Relaxed surfaces of Cu2CdSnSe2S2 (C2)

Miller indices refer to the conventional cell with roughly a = 12.5 Å, b = 5.7 Å, c = 5.7 Å, beta = 117.1°. A slab's termination, or an adsorbate's site, needn't be the most stable one. Unless it was free, the lattice is the bulk crystal's, which may come from another functional.

A (100) slab with O added as an adsorbate (2 Cd, 4 Cu, 1 O, 4 S, 4 Se and 2 Sn atoms), relaxed in r2SCAN+rVV10 with the first 11 atoms held:
17
Lattice="5.6807 0 0 0 5.6938 0 0 0 25.5046" pbc="T T F"
Se 4.241 1.689 7.048
Cu 0.081 0.04 7.068
S 1.517 4.178 7.197
Cd 2.836 0.114 8.683
Sn 0.056 2.949 8.721
S 1.394 1.562 10.243
Se 4.311 4.338 10.326
Cu 5.672 0.29 11.504
Cu 2.831 2.792 11.501
Se 1.47 4.438 12.678
S 4.234 1.52 12.762
Sn 2.913 0.107 14.214
Cd 5.613 3.058 14.392
O 1.33 1.105 14.917
S 4.363 4.846 15.871
Cu 2.83 3.443 16.287
Se 1.227 1.936 16.602

A (100) slab with O added as an adsorbate (2 Cd, 4 Cu, 1 O, 4 S, 4 Se and 2 Sn atoms), relaxed in r2SCAN+rVV10 with the first 11 atoms held:
17
Lattice="5.6807 0 0 0 5.6938 0 0 0 25.5046" pbc="T T F"
Se 4.241 1.689 7.048
Cu 0.081 0.04 7.068
S 1.517 4.178 7.197
Cd 2.836 0.114 8.683
Sn 0.056 2.949 8.721
S 1.394 1.562 10.243
Se 4.311 4.338 10.326
Cu 5.672 0.29 11.504
Cu 2.831 2.792 11.501
Se 1.47 4.438 12.678
S 4.234 1.52 12.762
Sn 2.885 0.132 14.275
Cd 0.016 2.911 14.351
S 4.705 4.94 15.627
Se 1.324 1.266 16.106
Cu 3.489 3.445 16.376
O 2.461 2.162 17.085

A (100) slab with O added as an adsorbate (2 Cd, 4 Cu, 1 O, 4 S, 4 Se and 2 Sn atoms), relaxed in r2SCAN+rVV10 with the first 11 atoms held:
17
Lattice="5.6807 0 0 0 5.6938 0 0 0 25.5046" pbc="T T F"
Se 4.241 1.689 7.048
Cu 0.081 0.04 7.068
S 1.517 4.178 7.197
Cd 2.836 0.114 8.683
Sn 0.056 2.949 8.721
S 1.394 1.562 10.243
Se 4.311 4.338 10.326
Cu 5.672 0.29 11.504
Cu 2.831 2.792 11.501
Se 1.47 4.438 12.678
S 4.234 1.52 12.762
Sn 2.937 0.11 14.27
Cd 0.05 2.911 14.331
S 4.584 4.721 15.815
Se 1.285 1.174 15.933
Cu 2.652 2.762 16.524
O 3.748 4.119 17.026

A (100) slab with S added as an adsorbate (2 Cd, 4 Cu, 5 S, 4 Se and 2 Sn atoms), relaxed in r2SCAN+rVV10 with the first 11 atoms held:
17
Lattice="5.6807 0 0 0 5.6938 0 0 0 25.5046" pbc="T T F"
Se 4.241 1.689 7.048
Cu 0.081 0.04 7.068
S 1.517 4.178 7.197
Cd 2.836 0.114 8.683
Sn 0.056 2.949 8.721
S 1.394 1.562 10.243
Se 4.311 4.338 10.326
Cu 5.672 0.29 11.504
Cu 2.831 2.792 11.501
Se 1.47 4.438 12.678
S 4.234 1.52 12.762
Sn 2.878 0.143 14.283
Cd 5.637 3.014 14.315
S 4.435 4.716 15.748
Se 1.105 1.169 15.92
Cu 3.172 3.391 16.758
S 2.105 1.898 17.746

A (100) slab with S added as an adsorbate (2 Cd, 4 Cu, 5 S, 4 Se and 2 Sn atoms), relaxed in r2SCAN+rVV10 with the first 11 atoms held:
17
Lattice="5.6807 0 0 0 5.6938 0 0 0 25.5046" pbc="T T F"
Se 4.241 1.689 7.048
Cu 0.081 0.04 7.068
S 1.517 4.178 7.197
Cd 2.836 0.114 8.683
Sn 0.056 2.949 8.721
S 1.394 1.562 10.243
Se 4.311 4.338 10.326
Cu 5.672 0.29 11.504
Cu 2.831 2.792 11.501
Se 1.47 4.438 12.678
S 4.234 1.52 12.762
Cd 5.639 3.033 14.235
Sn 2.93 0.075 14.338
S 4.27 4.482 15.799
Cu 4.164 2.248 16.532
S 0.682 2.617 16.648
Se 2.214 0.995 16.692

A (100) slab with S added as an adsorbate (2 Cd, 4 Cu, 5 S, 4 Se and 2 Sn atoms, net moment 0.2 μB), relaxed in r2SCAN+rVV10 with the first 11 atoms held:
17
Lattice="5.6807 0 0 0 5.6938 0 0 0 25.5046" pbc="T T F"
Se 4.241 1.689 7.048
Cu 0.081 0.04 7.068
S 1.517 4.178 7.197
Cd 2.836 0.114 8.683
Sn 0.056 2.949 8.721
S 1.394 1.562 10.243
Se 4.311 4.338 10.326
Cu 5.672 0.29 11.504
Cu 2.831 2.792 11.501
Se 1.47 4.438 12.678
S 4.234 1.52 12.762
Cd 5.663 3.005 14.221
Sn 2.912 0.197 14.41
S 4.117 4.248 15.823
Se 0.943 1.229 15.964
Cu 2.546 2.836 16.158
S 4.019 1.279 16.501

A (100) slab (2 Cd, 4 Cu, 4 S, 4 Se and 2 Sn atoms), relaxed in r2SCAN+rVV10 with the first 11 atoms held:
16
Lattice="5.6807 0 0 0 5.6938 0 0 0 25.5046" pbc="T T F"
Se 4.241 1.689 7.048
Cu 0.081 0.04 7.068
S 1.517 4.178 7.197
Cd 2.836 0.114 8.683
Sn 0.056 2.949 8.721
S 1.394 1.562 10.243
Se 4.311 4.338 10.326
Cu 5.672 0.29 11.504
Cu 2.831 2.792 11.501
Se 1.47 4.438 12.678
S 4.234 1.52 12.762
Sn 2.903 0.126 14.281
Cd 0.002 2.96 14.319
S 4.365 4.594 15.803
Cu 2.928 3.039 15.933
Se 1.41 1.388 15.954

A (100) slab (2 Cd, 4 Cu, 4 S, 4 Se and 2 Sn atoms), relaxed in HSE06+D4 with the first 11 atoms held:
16
Lattice="5.6807 0 0 0 5.6938 0 0 0 25.5046" pbc="T T F"
Se 4.241 1.689 7.048
Cu 0.081 0.04 7.068
S 1.517 4.178 7.197
Cd 2.836 0.114 8.683
Sn 0.056 2.949 8.721
S 1.394 1.562 10.243
Se 4.311 4.338 10.326
Cu 5.672 0.29 11.504
Cu 2.831 2.792 11.501
Se 1.47 4.438 12.678
S 4.234 1.52 12.762
Sn 2.9 0.132 14.24
Cd 0 2.964 14.29
S 4.352 4.603 15.74
Se 1.397 1.362 15.893
Cu 2.906 3.039 15.961

A (100) slab with O added as an adsorbate (2 Cd, 4 Cu, 1 O, 4 S, 4 Se and 2 Sn atoms), relaxed in HSE06+D4 with the first 11 atoms held:
17
Lattice="5.6807 0 0 0 5.6938 0 0 0 25.5046" pbc="T T F"
Se 4.241 1.689 7.048
Cu 0.081 0.04 7.068
S 1.517 4.178 7.197
Cd 2.836 0.114 8.683
Sn 0.056 2.949 8.721
S 1.394 1.562 10.243
Se 4.311 4.338 10.326
Cu 5.672 0.29 11.504
Cu 2.831 2.792 11.501
Se 1.47 4.438 12.678
S 4.234 1.52 12.762
Sn 2.912 0.114 14.17
Cd 5.565 3.107 14.354
O 1.348 1.093 14.879
S 4.305 4.852 15.837
Cu 2.749 3.455 16.292
Se 1.118 1.925 16.507
